Relaxed structures: Mg2AsCl

In strained Mg2AsCl, one As atom in 9 was replaced by Si or S. All runs used one cell of 36 atoms, in which the atoms and the lattice normal to the strained plane relaxed.

Si substituting for As in Mg2AsCl (P3m1), under -1.2% of biaxial strain in the (0001) plane (on the ordered crystal's own axes), 1 in 9, relaxed in PBEsol (VASP):
{"group": "R3m", "cell": {"a": 11.951, "c": 19.736}, "sites": [["As", "3a", 0, 0, 0.2646], ["As", "3a", 0, 0, 0.5955], ["As", "18c", 0.0006, 0.3334, 0.5975], ["Cl", "9b", 0.2172, 0.4343, 0.4443], ["Cl", "9b", 0.221, 0.442, 0.781], ["Cl", "9b", 0.2216, 0.4432, 0.113], ["Mg", "9b", 0.109, 0.5545, 0.1946], ["Mg", "9b", 0.1108, 0.5554, 0.5283], ["Mg", "9b", 0.111, 0.222, 0.196], ["Mg", "9b", 0.2164, 0.1082, 0.9898], ["Mg", "9b", 0.2215, 0.1107, 0.6551], ["Mg", "9b", 0.2217, 0.4435, 0.9893], ["Si", "3a", 0, 0, 0.9265]]}

S substituting for As in Mg2AsCl (P3m1), under -1.2% of biaxial strain in the (0001) plane (on the ordered crystal's own axes), 1 in 9, relaxed in PBEsol (VASP):
{"group": "R3m", "cell": {"a": 11.951, "c": 19.693}, "sites": [["As", "3a", 0, 0, 0.2631], ["As", "3a", 0, 0, 0.5999], ["As", "18c", 0.0011, 0.3321, 0.93], ["Cl", "9b", 0.2107, 0.1053, 0.782], ["Cl", "9b", 0.2172, 0.1086, 0.1106], ["Cl", "9b", 0.2218, 0.1109, 0.4471], ["Mg", "9b", 0.1071, 0.5535, 0.525], ["Mg", "9b", 0.1093, 0.2186, 0.5305], ["Mg", "9b", 0.1108, 0.2215, 0.195], ["Mg", "9b", 0.2206, 0.1103, 0.3228], ["Mg", "9b", 0.2212, 0.1106, 0.9872], ["Mg", "9b", 0.2216, 0.4431, 0.323], ["S", "3a", 0, 0, 0.9327]]}
